Relaxed structures: F-43m GaAs(100) on Fm-3m AgBr(100)

2 cells of GaAs(100) on 2 of AgBr(100), with [001] along [001]; the film is strained by +1.6% and +1.6% in the plane and −1.5% along its normal. The learned potential PET-MAD placed the film on the substrate, for up to three pairs of terminations. DFT then relaxed up to 6 Å on each side of the interface, with the rest of the substrate held and the rest of the film rigid, and the same atoms of each slab alone.

The interface (16 Ag, 16 As, 16 Br and 16 Ga atoms), relaxed in r2SCAN+rVV10:
64
Lattice="4.0586 4.0586 0 -4.0586 4.0586 0 0 0 56" pbc="T T F"
Br -0.004 0.018 6.691
Br -0.004 4.076 6.691
Ag -2.031 2.046 6.989
Ag 2.028 2.046 6.989
Ag 0.006 0.01 9.549
Ag 0.006 4.068 9.549
Br -2.023 2.041 9.764
Br 2.035 2.041 9.764
Br 0 0 12.581
Ag -2.029 2.029 12.581
Ag 2.029 2.029 12.581
Br 0 4.059 12.581
Ag 0 0 15.451
Br -2.029 2.029 15.451
Br 2.029 2.029 15.451
Ag 0 4.059 15.451
Br 0 0 18.321
Ag -2.029 2.029 18.321
Ag 2.029 2.029 18.321
Br 0 4.059 18.321
Ag 0 0 21.191
Br -2.029 2.029 21.191
Br 2.029 2.029 21.191
Ag 0 4.059 21.191
Ag -1.874 2.038 23.999
Ag 1.879 2.039 23.999
Br 0.004 4.191 24.081
Br 0.004 8.002 24.082
Br -1.722 2.04 26.813
Br 1.748 2.04 26.812
Ag 0.013 4.577 26.981
Ag 0.014 7.615 26.987
Ga 0.015 2.047 28.95
As 0.015 4.31 29.604
As 0.015 7.902 29.606
Ga -2.014 4.075 31.025
Ga 2.044 4.075 31.025
As -2.004 2.046 32.429
As 2.035 2.046 32.429
Ga 0.016 2.046 33.822
Ga 0.015 6.105 33.809
As 0.016 0.017 35.209
As 0.016 4.076 35.209
Ga -2.013 4.076 36.6
Ga 2.046 4.076 36.6
As -2.013 2.047 37.992
As 2.046 2.047 37.992
Ga 0.016 2.047 39.383
Ga 0.016 6.105 39.383
As 0.016 0.017 40.774
As 0.016 4.076 40.774
Ga -2.013 4.076 42.166
Ga 2.046 4.076 42.166
As -2.013 2.047 43.557
As 2.046 2.047 43.557
Ga 0.016 2.047 44.948
Ga 0.016 6.105 44.948
As 0.013 0.021 46.33
As 0.011 4.074 46.329
Ga -2.016 4.079 47.755
Ga 2.041 4.073 47.753
As -1.755 2.047 49.241
As 1.778 2.05 49.242
Ga 0.012 6.106 49.332

The strained slab of F-43m GaAs(100) alone (16 As and 16 Ga atoms), relaxed in r2SCAN+rVV10:
32
Lattice="4.0586 4.0586 0 -4.0586 4.0586 0 0 0 33.6" pbc="T T F"
Ga 0.019 2.051 6.806
As 0.02 4.341 6.929
As 0.02 7.88 6.93
Ga -2.009 4.081 8.43
Ga 2.048 4.081 8.43
As -2.012 2.051 9.845
As 2.051 2.052 9.846
Ga 0.019 2.052 11.233
Ga 0.019 6.11 11.236
As 0.018 0.022 12.626
As 0.018 4.081 12.626
Ga -2.011 4.081 14.017
Ga 2.047 4.081 14.017
As -2.011 2.052 15.409
As 2.047 2.052 15.409
Ga 0.018 2.052 16.8
Ga 0.018 6.11 16.8
As 0.018 0.022 18.191
As 0.018 4.081 18.191
Ga -2.011 4.081 19.582
Ga 2.047 4.081 19.582
As -2.011 2.052 20.974
As 2.047 2.052 20.974
Ga 0.018 2.052 22.365
Ga 0.018 6.11 22.365
As 0.014 0.026 23.747
As 0.013 4.079 23.746
Ga -2.014 4.084 25.171
Ga 2.042 4.078 25.17
As -1.753 2.052 26.658
As 1.78 2.055 26.658
Ga 0.014 6.111 26.748

The interface (16 Ag, 16 As, 16 Br and 16 Ga atoms), relaxed in r2SCAN+rVV10:
64
Lattice="4.0586 4.0586 0 -4.0586 4.0586 0 0 0 60.48" pbc="T T F"
Br -0.004 0.018 7.571
Br -0.004 4.076 7.571
Ag -2.031 2.046 7.87
Ag 2.028 2.046 7.87
Ag 0.006 0.01 10.43
Ag 0.006 4.068 10.43
Br -2.023 2.041 10.644
Br 2.035 2.041 10.644
Br 0 0 13.462
Ag -2.029 2.029 13.462
Ag 2.029 2.029 13.462
Br 0 4.059 13.462
Ag 0 0 16.332
Br -2.029 2.029 16.332
Br 2.029 2.029 16.332
Ag 0 4.059 16.332
Br 0 0 19.202
Ag -2.029 2.029 19.202
Ag 2.029 2.029 19.202
Br 0 4.059 19.202
Ag 0 0 22.072
Br -2.029 2.029 22.072
Br 2.029 2.029 22.072
Ag 0 4.059 22.072
Ag -1.956 2.019 24.93
Ag 1.968 2.019 24.93
Br 0.006 4.117 24.936
Br 0.006 8.04 24.936
Br -1.768 2.017 27.721
Br 1.788 2.016 27.722
Ag 0.008 0.061 28.481
Ag 0.011 3.97 28.484
As 0.011 6.074 29.953
Ga -1.55 6.074 31.742
Ga 1.572 6.074 31.743
As -2.018 4.045 33.043
As 2.041 4.045 33.043
Ga 0.012 4.032 34.456
Ga -4.047 4.059 34.456
As 0.011 6.075 35.842
As 0.011 2.017 35.855
Ga -2.018 2.017 37.242
Ga -2.018 6.076 37.242
As -2.018 4.047 38.633
As 2.041 4.047 38.633
Ga -4.047 4.047 40.024
Ga 0.011 4.047 40.024
As 0.011 2.017 41.416
As 0.011 6.076 41.416
Ga -2.018 2.017 42.807
Ga -2.018 6.076 42.807
As -2.018 4.047 44.198
As 2.041 4.047 44.198
Ga -4.047 4.047 45.589
Ga 0.011 4.047 45.589
As 0.011 2.017 46.981
As 0.011 6.076 46.981
Ga -1.996 6.079 48.373
Ga 2.018 6.079 48.378
As 2.038 4.048 49.787
As -2.024 4.052 49.789
Ga 0.006 0.505 51.083
Ga 0.008 3.53 51.078
As -0.027 2.022 52.856

The strained slab of F-43m GaAs(100) alone (16 As and 16 Ga atoms), relaxed in r2SCAN+rVV10:
32
Lattice="4.0586 4.0586 0 -4.0586 4.0586 0 0 0 36" pbc="T T F"
As 0.014 6.03 6.555
Ga -1.479 6.079 8.33
Ga 1.506 6.079 8.331
As -2.02 4.05 9.633
As 2.047 4.049 9.634
Ga 0.014 4.026 11.044
Ga -4.045 4.066 11.051
As 0.013 6.074 12.433
As 0.013 2.019 12.451
Ga -2.016 2.019 13.831
Ga -2.016 6.078 13.831
As -2.016 4.048 15.222
As 2.043 4.048 15.222
Ga -4.045 4.048 16.613
Ga 0.013 4.048 16.613
As 0.013 2.019 18.005
As 0.013 6.078 18.005
Ga -2.016 2.019 19.396
Ga -2.016 6.078 19.396
As -2.016 4.048 20.787
As 2.043 4.048 20.787
Ga -4.045 4.048 22.179
Ga 0.013 4.048 22.179
As 0.013 2.019 23.57
As 0.013 6.078 23.57
Ga -1.994 6.08 24.962
Ga 2.02 6.081 24.967
As 2.039 4.049 26.376
As -2.022 4.053 26.378
Ga 0.008 0.507 27.672
Ga 0.01 3.532 27.667
As -0.025 2.023 29.445
